Relaxed point defects in MgSi (P21/m)

Each is one defect in a periodic cell, named by the atoms that it adds and removes. Nearby atoms may have rearranged, and its site needn't be the most stable one. Unless it was free, the lattice is the bulk crystal's, which may come from another functional.

One interstitial F atom (FMg36Si36), relaxed in LDA with the lattice free:
73
Lattice="10.3127 0 0.002 0 10.7093 0 -6.7218 0 11.9563" pbc="T T T"
Mg 3.78 2.705 0.648
Mg 3.78 6.216 0.648
Mg 3.772 9.815 0.626
Mg 8.952 2.749 0.666
Mg 8.952 6.172 0.666
Mg 8.924 9.815 0.741
Si 1.187 2.705 1.492
Si 6.323 2.732 1.531
Si 1.187 6.217 1.492
Si 6.323 6.189 1.531
Si 1.179 9.815 1.495
Si 6.278 9.815 1.552
Si 7.528 0.903 2.435
Si 7.528 8.018 2.435
Si 2.391 0.899 2.451
Si 2.407 4.461 2.5
Si 7.601 4.461 2.513
Si 2.391 8.022 2.451
Mg -0.223 0.936 3.27
Mg 4.919 0.906 3.31
Mg -0.179 4.461 3.323
Mg 4.949 4.461 3.298
Mg -0.223 7.985 3.27
Mg 4.919 8.015 3.31
Mg 2.389 2.673 4.628
Mg 7.575 2.687 4.635
Mg 2.389 6.248 4.628
Mg 7.575 6.234 4.635
Mg 2.37 9.815 4.587
Mg 7.517 9.815 4.579
Si -0.21 9.815 5.374
Si -0.149 2.669 5.492
Si 5.042 2.704 5.454
Si 5.042 6.217 5.455
Si -0.149 6.252 5.492
Si 4.985 9.815 5.489
Si 3.835 0.948 6.382
Si -1.351 4.461 6.437
Si 3.799 4.461 6.41
Si 3.835 7.973 6.382
Si -1.335 0.868 6.458
Si -1.335 8.053 6.458
Mg -3.897 0.888 7.3
Mg 1.276 0.947 7.274
Mg -3.902 4.461 7.291
Mg 1.25 4.461 7.285
Mg -3.897 8.033 7.3
Mg 1.276 7.974 7.274
F 1.966 9.815 7.642
Mg -1.358 2.678 8.629
Mg 3.809 2.668 8.592
Mg -1.358 6.243 8.629
Mg 3.809 6.253 8.592
Mg -1.306 9.815 8.72
Mg 3.707 9.815 8.676
Si -3.974 2.684 9.429
Si 1.185 2.656 9.442
Si -3.974 6.237 9.429
Si 1.185 6.265 9.442
Si -3.989 9.815 9.437
Si 1.054 9.815 10.116
Si -2.768 0.902 10.413
Si -2.755 4.461 10.426
Si 2.398 4.461 10.383
Si -2.768 8.02 10.413
Si 2.424 0.946 10.504
Si 2.424 7.975 10.504
Mg -5.364 4.461 11.242
Mg -5.338 0.91 11.287
Mg -0.199 4.461 11.254
Mg -5.338 8.011 11.287
Mg -0.284 1.075 11.384
Mg -0.284 7.846 11.384
